Relaxed structures: Si0.8125Ge0.1875/Ge on Si(001)

Each layer is strained to the substrate's lattice, and an alloy is one quasirandom cell.

A superlattice of the two layers (Ge57Si39), relaxed in r2SCAN:
96
Lattice="7.682 0 0 0 7.682 0 0 0 33.915" pbc="T T T"
Si 3.86 3.845 0.691
Si 7.664 3.845 0.691
Si 0.029 7.68 0.691
Si 3.811 7.679 0.691
Si 1.922 0 2.078
Ge 1.922 3.841 2.077
Si 5.76 3.864 2.052
Ge 5.76 7.658 2.05
Si 1.922 1.897 3.464
Ge 5.76 1.946 3.463
Si 5.761 5.738 3.452
Si 1.922 5.784 3.461
Si 0.024 1.92 4.835
Si 3.817 1.92 4.844
Si 3.846 5.761 4.814
Si 7.678 5.761 4.806
Si 0.003 3.848 6.172
Si 3.839 3.848 6.187
Si 3.846 7.673 6.187
Si 7.678 7.674 6.172
Si 5.77 -0.001 7.543
Si 5.77 3.841 7.543
Si 1.913 3.869 7.526
Si 1.913 7.654 7.526
Ge 1.895 1.924 8.899
Si 5.787 1.917 8.901
Si 1.896 5.758 8.899
Si 5.786 5.765 8.9
Ge 3.868 1.921 10.311
Si 7.658 1.921 10.306
Si 0.003 5.762 10.279
Ge 3.837 5.762 10.281
Si 7.659 3.849 11.648
Si 0.023 7.675 11.648
Si 3.865 3.851 11.692
Si 3.817 7.674 11.692
Si 5.771 3.871 13.04
Ge 5.77 7.65 13.038
Ge 1.912 3.841 13.053
Si 1.91 7.681 13.053
Si 1.914 1.896 14.438
Ge 5.767 1.946 14.439
Si 5.768 5.737 14.448
Si 1.914 5.785 14.438
Si 0.025 1.92 15.814
Si 3.816 1.919 15.803
Si 0.003 5.761 15.795
Si 3.838 5.761 15.784
Ge 0.01 3.844 17.201
Ge 3.83 3.844 17.194
Ge -0.001 7.677 17.201
Ge 3.841 7.677 17.194
Ge 5.76 3.841 18.649
Ge 5.76 0 18.657
Ge 1.922 3.846 18.666
Ge 1.922 7.676 18.658
Ge 1.921 1.919 20.109
Ge 5.76 1.922 20.108
Ge 1.921 5.763 20.118
Ge 5.76 5.76 20.108
Ge 0 1.92 21.563
Ge 3.841 1.92 21.565
Ge 3.843 5.761 21.567
Ge 7.68 5.761 21.566
Ge 3.842 0 23.021
Ge 7.681 0.001 23.02
Ge -0.001 3.84 23.02
Ge 3.841 3.841 23.021
Ge 1.92 0 24.474
Ge 5.762 0.001 24.475
Ge 1.92 3.841 24.474
Ge 5.761 3.841 24.475
Ge 1.92 1.921 25.93
Ge 5.761 1.92 25.93
Ge 1.92 5.761 25.929
Ge 5.762 5.762 25.93
Ge -0.001 1.921 27.384
Ge 3.841 1.921 27.384
Ge 0 5.762 27.385
Ge 3.841 5.762 27.385
Ge 0.001 0.001 28.84
Ge 3.84 0.001 28.84
Ge 3.843 3.841 28.84
Ge 7.68 3.841 28.84
Ge 1.921 0.002 30.297
Ge 5.761 0.001 30.292
Ge 1.92 3.84 30.289
Ge 5.761 3.841 30.3
Ge 1.922 5.756 31.742
Ge 1.922 1.927 31.752
Ge 5.76 1.915 31.753
Ge 5.76 5.767 31.752
Ge 0.001 1.921 33.213
Ge 3.84 1.921 33.214
Ge 0.006 5.762 33.206
Ge 3.835 5.762 33.206
